Relaxed structures: I4/mcm Ta5Si3(110) on R-3m RbErO2(10-14)

3 cells of Ta5Si3(110) on 4 of RbErO2(10-14), with [1-1-3] along [4-40-1]; the film is strained by −0.5% and −2.5% in the plane and +1.0% along its normal. The learned potential PET-MAD placed the film on the substrate, for up to three pairs of terminations. DFT then relaxed up to 6 Å on each side of the interface, with the rest of the substrate held and the rest of the film rigid, and the same atoms of each slab alone.

The strained slab of I4/mcm Ta5Si3(110) alone (36 Si and 60 Ta atoms), relaxed in r2SCAN+rVV10:
96
Lattice="6.8495 7.5799 0 -6.8495 7.5799 0 0 0 26.88" pbc="T T F"
Si 1.838 2.72 6.88
Si 1.838 5.246 6.88
Si -5.012 7.773 6.88
Si 1.838 7.773 6.88
Si 1.838 10.3 6.88
Si 1.838 12.826 6.88
Ta -0.174 1.457 8.004
Si -1.587 3.983 8.018
Ta -3 6.51 8.004
Ta -0.174 6.51 8.004
Si 5.263 6.51 8.018
Si -1.587 9.037 8.018
Ta 3.85 9.037 8.004
Ta -3 11.563 8.004
Ta -0.174 11.563 8.004
Ta 0.852 3.983 8.99
Ta 2.824 6.51 8.99
Ta -4.026 9.037 8.99
Ta 0.852 9.037 8.99
Ta 2.824 11.563 8.99
Ta 0.852 14.09 8.99
Si 0.694 1.457 10.445
Si 2.981 3.984 10.445
Si -3.868 6.51 10.445
Si 0.694 6.51 10.445
Si 2.981 9.037 10.445
Si 0.694 11.563 10.445
Ta -1.587 2.724 10.46
Ta -1.587 5.244 10.46
Ta -1.587 7.777 10.46
Ta 5.263 7.77 10.46
Ta -1.587 10.297 10.46
Ta -1.587 12.83 10.46
Ta 0.865 3.983 11.916
Ta 2.811 6.511 11.915
Ta -4.039 9.037 11.915
Ta 0.866 9.036 11.916
Ta 2.811 11.564 11.915
Ta 0.865 14.09 11.916
Si -1.588 3.984 12.795
Si 5.262 6.511 12.795
Si -1.588 9.038 12.795
Ta -0.189 1.457 12.96
Ta -2.984 6.508 12.96
Ta -0.189 6.511 12.96
Ta 3.865 9.035 12.96
Ta -2.984 11.562 12.96
Ta -0.189 11.564 12.96
Si 1.839 2.721 14.004
Si 1.839 5.249 14
Si -5.01 7.776 14
Si 1.839 7.774 14.004
Si 1.839 10.302 14
Si 1.839 12.827 14.004
Ta -2.984 3.983 15.043
Ta -0.189 3.984 15.044
Ta 3.866 6.51 15.043
Ta -2.984 9.037 15.043
Ta -0.189 9.037 15.044
Ta -0.189 14.091 15.044
Si -1.588 6.51 15.21
Si 5.261 9.037 15.21
Si -1.588 11.564 15.21
Ta 0.863 1.456 16.099
Ta 2.809 3.986 16.102
Ta -4.04 6.512 16.102
Ta 0.863 6.509 16.099
Ta 2.809 9.039 16.102
Ta 0.863 11.562 16.099
Si 0.664 3.982 17.529
Si 3.006 6.51 17.527
Si -3.843 9.037 17.527
Si 0.664 9.035 17.529
Si 3.006 11.563 17.527
Si 0.664 14.088 17.529
Ta -1.588 2.709 17.555
Ta -1.588 5.254 17.556
Ta -1.589 7.762 17.555
Ta 5.262 7.781 17.556
Ta -1.588 10.307 17.556
Ta -1.588 12.816 17.555
Ta 0.878 1.451 18.98
Ta 2.795 3.977 18.979
Ta -4.054 6.503 18.979
Ta 0.878 6.505 18.98
Ta 2.795 9.03 18.979
Ta 0.878 11.558 18.98
Ta -2.977 3.975 19.92
Ta -0.197 3.98 19.92
Ta 3.872 6.501 19.92
Ta -2.977 9.028 19.92
Ta -0.197 9.033 19.92
Ta -0.197 14.086 19.92
Si -1.587 6.508 19.988
Si 5.262 9.035 19.988
Si -1.587 11.562 19.988
